Relaxed structures: Pnma ThS2(100) on F-43m InP(110)

2 cells of ThS2(100) on 3 of InP(110), with [010] along [1-10]; the film is strained by +2.4% and −2.9% in the plane and +0.3% along its normal. The learned potential PET-MAD placed the film on the substrate, for up to three pairs of terminations. DFT then relaxed up to 6 Å on each side of the interface, with the rest of the substrate held and the rest of the film rigid, and the same atoms of each slab alone.

The interface (33 In, 33 P, 56 S and 28 Th atoms), relaxed in r2SCAN+rVV10:
150
Lattice="4.162 0 0 0 17.658 0 0 0 61.44" pbc="T T F"
P 2.079 4.235 6.798
P 2.079 10.121 6.798
P 2.079 16.007 6.798
In 4.16 5.468 7.459
In 4.16 11.354 7.459
In 4.16 17.24 7.459
In 2.084 2.93 9.018
In 2.084 8.816 9.018
In 2.084 14.702 9.018
P 0.002 1.466 9.118
P 0.002 7.352 9.118
P 0.002 13.238 9.118
P 2.082 4.383 11.152
In 0.002 5.865 11.212
P 2.082 10.269 11.152
In 0.002 11.752 11.212
P 2.082 16.155 11.152
In 0.002 17.637 11.212
P 0 1.472 13.258
In 2.081 2.943 13.258
P 0 7.357 13.258
In 2.081 8.829 13.258
P 0 13.243 13.258
In 2.081 14.715 13.258
In 0 0 15.339
P 2.081 4.415 15.339
In 0 5.886 15.339
P 2.081 10.3 15.339
In 0 11.772 15.339
P 2.081 16.186 15.339
P 0 1.472 17.42
In 2.081 2.943 17.42
P 0 7.357 17.42
In 2.081 8.829 17.42
P 0 13.243 17.42
In 2.081 14.715 17.42
In 0 0 19.501
P 2.081 4.415 19.501
In 0 5.886 19.501
P 2.081 10.3 19.501
In 0 11.772 19.501
P 2.081 16.186 19.501
P 0 1.472 21.582
In 2.081 2.943 21.582
P 0 7.357 21.582
In 2.081 8.829 21.582
P 0 13.243 21.582
In 2.081 14.715 21.582
P 2.065 16.193 23.607
In 4.138 17.608 23.558
P 2.085 4.492 23.653
In 0.01 5.986 23.727
In 0.033 11.658 23.688
P 2.11 10.158 23.795
P 4.04 1.599 25.465
In 2.177 14.542 25.514
In 1.943 3.021 25.716
P 0.1 13.171 25.778
P 0.045 7.216 25.97
In 2.151 8.802 26.099
In 0.134 0.089 27.373
P 2.215 16.323 27.373
In 3.853 5.338 27.746
P 2.331 10.569 27.965
P 1.806 3.781 28.138
In 0.247 12.033 28.121
S 2.271 15.192 29.137
S 2.525 7 29.242
S 0.176 0.621 29.845
S 0.335 9.354 30.121
Th 2.405 10.866 30.879
Th 2.265 2.141 31.015
Th 0.401 6.826 31.094
Th 0.221 15.496 31.101
S 2.433 4.773 31.6
S 2.329 13.648 31.604
S 2.318 17.243 32.455
S 2.407 8.427 32.627
S 0.247 2.454 32.963
S 0.297 11.388 33.04
S 0.319 6.051 33.818
S 0.269 14.911 33.818
Th 2.356 13.131 34.507
Th 2.395 4.366 34.562
Th 0.3 8.8 34.683
Th 0.284 17.588 34.705
S 2.373 1.65 35.386
S 2.373 10.479 35.386
S 2.373 6.94 36.207
S 2.373 15.769 36.207
S 0.293 3.983 36.636
S 0.293 12.812 36.636
S 0.293 0.446 37.456
S 0.293 9.275 37.456
Th 2.374 2.174 38.207
Th 2.374 11.003 38.207
Th 0.294 6.586 38.279
Th 0.294 15.415 38.279
S 2.375 4.862 39.035
S 2.375 13.691 39.035
S 2.375 8.399 39.852
S 2.375 17.229 39.852
S 0.293 2.527 40.282
S 0.293 11.357 40.282
S 0.294 6.066 41.103
S 0.294 14.895 41.103
Th 2.373 4.338 41.851
Th 0.291 8.754 41.931
Th 2.373 13.167 41.851
Th 0.291 17.583 41.931
S 2.373 1.65 42.678
S 2.373 10.479 42.678
S 2.373 6.94 43.499
S 2.373 15.769 43.499
S 0.293 3.983 43.928
S 0.293 12.812 43.928
S 0.293 0.446 44.748
S 0.293 9.275 44.748
Th 2.374 2.174 45.499
Th 2.374 11.003 45.499
Th 0.294 6.586 45.57
Th 0.294 15.415 45.57
S 2.375 4.862 46.327
S 2.375 13.691 46.327
S 2.375 8.399 47.144
S 2.375 17.229 47.144
S 0.293 2.527 47.574
S 0.293 11.357 47.574
S 0.294 6.066 48.394
S 0.294 14.895 48.394
Th 2.374 4.333 49.063
Th 2.374 13.162 49.063
Th 0.292 8.783 49.255
Th 0.292 17.612 49.255
S 2.374 1.65 50.056
S 2.374 10.479 50.056
S 2.372 6.988 50.614
S 2.372 15.817 50.614
S 0.293 3.988 51.164
S 0.293 12.817 51.164
S 0.297 0.337 52.335
S 0.297 9.166 52.335
Th 0.29 6.423 52.567
Th 0.29 15.252 52.567
Th 2.373 2.453 52.907
Th 2.373 11.282 52.907
S 2.372 5.543 54.002
S 2.372 14.371 54.002
S 0.294 2.749 54.56
S 0.294 11.578 54.56

The strained slab of Pnma ThS2(100) alone (56 S and 28 Th atoms), relaxed in r2SCAN+rVV10:
84
Lattice="4.162 0 0 0 17.658 0 0 0 38.4" pbc="T T F"
S 2.405 6.9 6.476
S 2.405 15.729 6.476
S 0.324 0.916 7.141
S 0.324 9.745 7.141
Th 0.324 6.764 8.136
Th 0.324 15.593 8.136
Th 2.405 1.954 8.486
Th 2.405 10.783 8.486
S 2.405 4.672 8.806
S 2.405 13.501 8.806
S 2.405 8.341 9.882
S 2.405 17.17 9.882
S 0.324 2.457 10.438
S 0.324 11.287 10.438
S 0.324 6 11.011
S 0.324 14.829 11.011
Th 2.405 4.308 11.818
Th 2.405 13.137 11.818
Th 0.324 8.688 11.99
Th 0.324 17.517 11.99
S 2.405 1.57 12.693
S 2.405 10.399 12.693
S 2.405 6.861 13.514
S 2.405 15.69 13.514
S 0.325 3.904 13.943
S 0.325 12.733 13.943
S 0.325 0.366 14.763
S 0.325 9.195 14.763
Th 2.406 2.094 15.514
Th 2.406 10.924 15.514
Th 0.326 6.506 15.586
Th 0.326 15.335 15.586
S 2.407 4.782 16.343
S 2.407 13.611 16.343
S 2.407 8.32 17.159
S 2.407 17.149 17.159
S 0.325 2.448 17.589
S 0.325 11.277 17.589
S 0.326 5.987 18.41
S 0.326 14.816 18.41
Th 2.405 4.258 19.158
Th 0.323 8.675 19.238
Th 2.405 13.087 19.158
Th 0.323 17.504 19.238
S 2.405 1.57 19.985
S 2.405 10.399 19.985
S 2.405 6.861 20.806
S 2.405 15.69 20.806
S 0.325 3.904 21.235
S 0.325 12.733 21.235
S 0.325 0.366 22.055
S 0.325 9.195 22.055
Th 2.406 2.094 22.806
Th 2.406 10.924 22.806
Th 0.326 6.506 22.878
Th 0.326 15.335 22.878
S 2.407 4.782 23.634
S 2.407 13.611 23.634
S 2.407 8.32 24.451
S 2.407 17.149 24.451
S 0.325 2.448 24.881
S 0.325 11.277 24.881
S 0.326 5.987 25.702
S 0.326 14.816 25.702
Th 2.405 4.254 26.37
Th 2.405 13.083 26.37
Th 0.324 8.704 26.563
Th 0.324 17.532 26.563
S 2.406 1.571 27.363
S 2.406 10.4 27.363
S 2.404 6.909 27.921
S 2.404 15.738 27.921
S 0.325 3.909 28.471
S 0.325 12.738 28.471
S 0.329 0.258 29.642
S 0.329 9.087 29.642
Th 0.322 6.343 29.874
Th 0.322 15.172 29.874
Th 2.405 2.374 30.214
Th 2.405 11.203 30.214
S 2.404 5.463 31.309
S 2.404 14.292 31.309
S 0.326 2.67 31.867
S 0.326 11.499 31.867
